Relaxed surfaces of PrSe2H (P63/m)

Miller indices refer to the conventional cell with roughly a = 11.8 Å, c = 4.2 Å. A slab's termination, or an adsorbate's site, needn't be the most stable one. Unless it was free, the lattice is the bulk crystal's, which may come from another functional.

A (20-21) slab (24 H, 24 Pr and 48 Se atoms), relaxed in r2SCAN:
96
Lattice="12.2213 0 0 6.1106 13.464 0 0 0 28.8481" pbc="T T F"
H 2.501 5.272 7.553
H 13.21 8.549 7.687
Se 6.886 7.117 7.973
Se 14.295 9.459 8.09
Se 1.432 2.145 8.349
H 13.137 3.519 8.26
Se 3.521 5.341 8.606
Pr 8.237 9.485 8.836
Se 7.622 12.279 8.985
Pr 13.459 12.15 9.318
Pr 4.501 8.072 9.437
Se 8.321 1.49 9.557
Se 16.306 11.481 9.734
Pr 7.794 4.596 9.811
Se 10.853 10.543 9.816
H 11.742 4.654 9.912
Pr 11.489 0.69 9.95
Se 10.69 3.643 10.083
Se 9.376 7.017 10.189
Se 4.902 0.593 10.289
H 11.421 9.303 10.357
Pr 3.331 3.032 10.575
H 13.562 5.854 10.792
H 10.634 6.871 10.935
Se 6.695 9.439 11.246
Se 5.485 5.756 11.268
H 13.94 8.515 11.423
Pr 8.712 12.153 11.678
Se 13.695 4.996 11.977
Se 15.261 8.334 12.037
Se 1.361 1.409 12.117
Se 13.727 11.727 12.173
Pr 6.977 1.253 12.362
H 12.534 10.947 12.524
Pr 16.695 10.914 12.71
Se 10.138 0.581 12.806
Se 8.222 3.997 12.812
Pr 7.714 7.083 12.963
Pr 11.312 3.352 13.147
H 11.76 7.05 13.068
Se 9.256 9.63 13.402
Se 4.672 3.048 13.577
Se 10.643 6.249 13.573
Se 10.759 13.072 13.642
Pr 3.637 5.873 13.849
H 10.623 9.38 13.869
H 13.445 8.63 14.297
Se 6.798 12.125 14.337
Se 5.423 8.452 14.511
H 10.998 11.946 14.551
Pr 2.474 1.24 15
H 13.82 11.197 14.979
Se 13.683 7.504 15.206
Se 7.689 0.863 15.275
Se 13.66 4.065 15.271
Se 15.186 10.947 15.446
Pr 7.019 3.761 15.701
H 6.571 0.062 15.78
Pr 10.618 0.029 15.885
Se 10.11 3.116 16.036
Se 8.194 6.532 16.042
Pr 7.748 9.663 16.138
H 11.908 9.63 16.324
Pr 11.355 5.86 16.486
Se 4.75 5.704 16.731
Se 10.716 8.85 16.675
Se 9.182 12.242 16.811
Se 4.637 2.116 16.871
Pr 15.73 8.423 17.17
H 10.503 12.062 17.425
Se 0.626 1.357 17.58
Se 5.526 11.138 17.602
H 7.698 0.242 17.913
H 4.77 1.258 18.056
Pr 2.78 4.08 18.273
H 13.022 11.274 18.491
Se 13.43 6.519 18.559
Se 8.956 0.096 18.659
Se 7.641 3.47 18.765
H 6.59 2.458 18.936
Pr 6.843 6.422 18.898
Pr 10.538 2.517 19.037
Se 13.589 10.033 19.032
Se 8.137 9.095 19.114
Se 10.01 5.623 19.291
Pr 7.721 12.505 19.411
Pr 10.984 8.426 19.53
Se 4.599 8.298 19.863
Pr 16.206 11.091 20.012
Se 2.59 1.772 20.242
Se 4.678 4.967 20.499
H 5.195 3.593 20.588
Se 10.148 11.118 20.759
Se 17.557 13.46 20.875
H 11.232 12.027 21.161
H 3.61 1.84 21.296

A (21-31) slab (24 H, 24 Pr and 48 Se atoms), relaxed in r2SCAN with the first 46 atoms held:
96
Lattice="12.9102 0 0 3.1021 14.4567 0 0 0 26.2764" pbc="T T F"
Pr 12.721 5.654 10.85
Se 1.148 2.948 10.988
Pr 12.073 11.615 11.007
H 1.924 0.008 11.083
Pr 8.236 9.631 11.069
Se 9.868 7.046 11.231
Se 13.213 8.643 11.301
H 13.022 1.994 11.394
Se 6.733 1.902 11.556
Se 9.668 0.024 11.667
Se 10.481 3.643 11.68
Se 5.531 10.814 11.712
Se 6.344 14.433 11.725
Se 9.28 12.554 11.836
H 2.99 12.463 11.998
Se 2.8 5.814 12.092
Se 6.145 7.411 12.162
Pr 7.776 4.826 12.324
H 14.088 14.449 12.31
Pr 3.939 2.841 12.386
Se 14.864 11.508 12.405
Pr 3.291 8.802 12.542
H 10.763 2.657 12.729
H 0.806 0.026 13.548
Pr 11.38 8.338 13.734
Se 12.717 5.632 13.872
Pr 10.732 14.299 13.891
H 0.583 2.691 13.967
Pr 6.895 12.314 13.952
Se 8.527 9.729 14.115
Se 11.871 11.326 14.185
H 11.681 4.677 14.278
Se 5.392 4.586 14.44
Se 1.901 2.66 14.609
Se 8.327 2.707 14.551
Se 9.14 6.326 14.564
Se 4.19 13.497 14.596
Se 4.836 0.781 14.72
H 11.457 0.69 14.882
Se 14.369 8.497 14.976
Se 4.803 10.094 15.045
H 9.645 2.676 15.193
Pr 6.435 7.509 15.208
Pr 2.598 5.525 15.27
Se 13.523 14.192 15.288
Pr 14.86 11.486 15.426
H 5.407 14.17 6.766
Se 3.077 0.824 7.341
Se 11.628 1.915 7.921
H 11.825 0.461 8.003
Se 11.823 5.514 7.985
H 6.488 9.4 7.963
Pr 1.457 3.197 8.103
Pr 9.493 6.958 8.447
Se 6.762 8.01 8.352
Pr 13.362 8.609 8.447
Se 13.799 11.54 8.448
Se 2.061 6.042 8.554
Se 7.623 11.684 8.647
Se 11.023 14.034 8.631
H 6.192 11.986 8.792
Se 10.601 9.691 8.872
H 15.143 11.408 9.021
Se 7.632 4.762 9.279
H 4.194 10.041 9.307
Se 4.204 3.185 9.369
Se 3.392 8.815 9.413
Pr 5.253 0.076 9.472
Pr 8.97 2.052 9.501
Pr 4.788 6.098 9.715
H 5.23 11.835 10.71
H 9.442 5.305 15.566
Pr 9.883 11.042 16.561
Pr 2.599 0.631 16.775
Pr 6.316 2.608 16.805
Se 11.279 8.325 16.863
Se 10.467 13.955 16.907
H 10.478 7.099 16.969
Se 7.039 12.378 16.998
H 12.438 5.732 17.256
Se 4.07 7.449 17.404
H 8.48 5.154 17.484
Se 3.648 3.106 17.645
Se 7.048 5.456 17.63
Se 12.61 11.098 17.723
Se 13.782 5.6 17.828
Pr 14.22 8.531 17.829
Pr 5.178 10.182 17.829
Se 7.909 9.13 17.924
Pr 13.214 13.943 18.173
H 12.654 2.222 18.274
H 8.183 7.74 18.313
Se 2.848 11.626 18.292
Se 12.852 0.768 18.355
Se 8.492 1.859 18.936
H 9.264 2.97 19.51

A (11-21) slab (18 H, 18 Pr and 36 Se atoms), relaxed in r2SCAN with the first 30 atoms held:
72
Lattice="12.9102 0 0 -4.4433 12.1215 0 0 0 25.9229" pbc="T T F"
H 0.758 3.254 11.061
Se -0.56 3.875 11.228
Se 1.594 6.895 11.219
Se 3.77 0.786 11.264
Se 5.925 3.806 11.255
H 4.607 4.426 11.423
Se 2.322 10.288 11.559
H 1.876 5.594 11.836
Pr 7.963 5.977 11.765
Se 5.172 7.34 12.093
Se 8.165 9.09 12.466
Pr 6.475 1.035 12.587
Se -2.154 6.478 12.914
H 4.136 6.66 12.877
Pr -2.913 11.5 12.924
H 2.57 2.941 13.046
Se 8.86 3.123 13.009
Pr 5.176 10.222 12.999
Pr 0.231 8.566 13.336
Se 11.452 0.51 13.457
Se 1.534 2.26 13.83
H 4.83 4.007 14.087
Pr -1.257 3.623 14.157
Se -0.06 11.434 14.364
H 2.099 5.174 14.5
Se 5.112 2.706 14.704
Se 7.266 5.726 14.695
Se 0.781 5.795 14.668
Se 2.936 8.815 14.659
H 5.948 6.346 14.862
H 3.98 1.803 6.584
Se -0.094 5.348 7.281
Se 5.2 1.513 7.35
H -0.961 4.189 7.542
H 2.947 4.936 7.855
Se 4.239 5.622 8.029
Se 1.345 8.624 8.157
Pr 6.668 3.927 8.484
Se 7.047 7.113 9.038
Pr 0.783 11.178 9.224
Se 9.426 4.502 9.478
Pr 3.868 8.207 9.532
H 1.249 1.137 9.575
Se 7.484 1.215 9.705
Pr -0.924 6.564 9.694
Pr 8.293 9.57 9.715
Se 0.095 0.406 10.105
Se 5.626 10.711 10.095
H 3.496 1.993 10.479
Se -1.582 9.508 10.558
Pr 10.192 1.821 10.682
Pr 9.424 7.78 15.241
Se 8.288 0.092 15.365
H 3.21 7.607 15.444
Se 6.611 9.195 15.818
Se -3.364 11.011 15.828
Pr 11.324 0.03 16.208
Pr 7.63 3.037 16.229
Se -0.778 8.386 16.218
H 5.457 8.463 16.348
Pr 2.838 1.394 16.391
Se 10.19 5.098 16.445
Pr 1.479 10.544 16.699
Se -0.341 2.487 16.885
Pr 0.038 5.674 17.439
Se 5.361 0.976 17.766
Se 2.467 3.978 17.894
H 3.759 4.665 18.068
H 7.667 5.412 18.381
Se 6.8 4.253 18.641
Se 1.506 8.088 18.573
H 2.726 7.798 19.339

A (20-21) slab (24 H, 24 Pr and 48 Se atoms), relaxed in r2SCAN with the first 32 atoms held:
96
Lattice="12.2213 0 0 6.1106 13.464 0 0 0 28.6215" pbc="T T F"
Pr 3.653 3.346 12.141
H 10.543 6.74 12.119
H 13.427 6.097 12.625
Se 6.758 9.529 12.573
H 11.016 9.335 12.725
Se 5.463 5.904 12.777
H 13.9 8.692 13.231
Pr 8.569 12.086 13.209
Se 13.725 4.968 13.513
Se 15.292 8.33 13.516
Se 13.789 11.721 13.496
Se 1.443 1.483 13.606
Pr 6.974 1.174 13.849
Pr 16.737 10.911 14.133
H 12.694 10.954 14.099
Se 10.131 0.602 14.299
Se 8.201 3.939 14.322
Pr 7.706 7.093 14.488
H 11.749 7.05 14.522
Pr 11.358 3.366 14.772
Se 4.668 3.057 15.015
Se 10.654 6.283 15.125
Se 9.15 9.674 15.106
Se 10.718 13.036 15.109
Pr 3.653 5.918 15.412
H 10.543 9.313 15.39
Se 6.758 12.101 15.844
H 13.427 8.669 15.896
Se 5.463 8.476 16.048
H 11.016 11.908 15.996
Pr 2.458 1.194 16.48
H 13.9 11.264 16.502
Se 14.242 12.589 7.719
H 9.544 7.092 7.95
Se 10.407 8.283 7.876
Se 10.881 0.977 8.177
H 12.088 1.795 8.423
Pr 7.966 1.853 8.379
Se 8.733 4.688 8.487
Se 6.138 9.004 8.534
Pr 16.826 11.444 8.526
H 13.748 8.592 8.59
Se 10.831 11.67 8.556
H 10.187 4.688 8.666
Pr 3.66 0.645 9.281
Se 5.517 3.108 9.488
H 13.683 3.895 9.547
Se 14.474 9.415 9.568
Pr 8.771 9.694 9.711
Se 3.197 5.693 9.973
Se 1.488 2.522 10.083
Se 7.48 12.516 10.326
H 14.224 6.394 10.476
Pr 13.112 11.929 10.479
Pr 4.641 8.192 10.903
Se 8.318 1.335 11.169
H 11.721 4.602 11.226
Se 16.218 11.591 11.239
Pr 7.732 4.433 11.335
Pr 11.413 0.873 11.438
Se 10.688 3.748 11.808
Se 9.148 7.101 11.761
Se 10.771 10.459 11.829
Se 4.697 0.491 11.912
Se 13.635 4.05 16.71
Se 7.644 0.792 16.813
Se 13.671 7.546 16.792
Se 15.295 10.904 16.861
Pr 6.919 3.668 17.184
Pr 10.6 0.108 17.286
Se 8.224 6.414 17.383
H 12.721 13.402 17.396
Se 10.014 3.206 17.453
Pr 7.58 9.813 17.718
Pr 11.331 6.076 18.142
H 10.218 11.611 18.145
Se 4.741 5.488 18.295
Se 4.622 2.018 18.538
Se 9.025 12.311 18.649
Pr 15.671 8.31 18.911
H 4.649 0.645 19.075
Se 12.814 1.433 19.133
Se 9.969 8.589 19.054
Pr 2.451 3.896 19.341
H 10.694 9.413 20.031
H 14.256 13.316 19.956
Se 13.611 6.334 20.065
Pr 7.616 6.56 20.096
Se 6.084 9 20.088
Se 15.709 13.317 20.135
H 6.244 2.745 20.198
Pr 10.366 2.687 20.243
Se 7.451 3.563 20.444
Se 14.035 9.722 20.745
H 14.899 10.912 20.672
Se 10.2 5.415 20.903
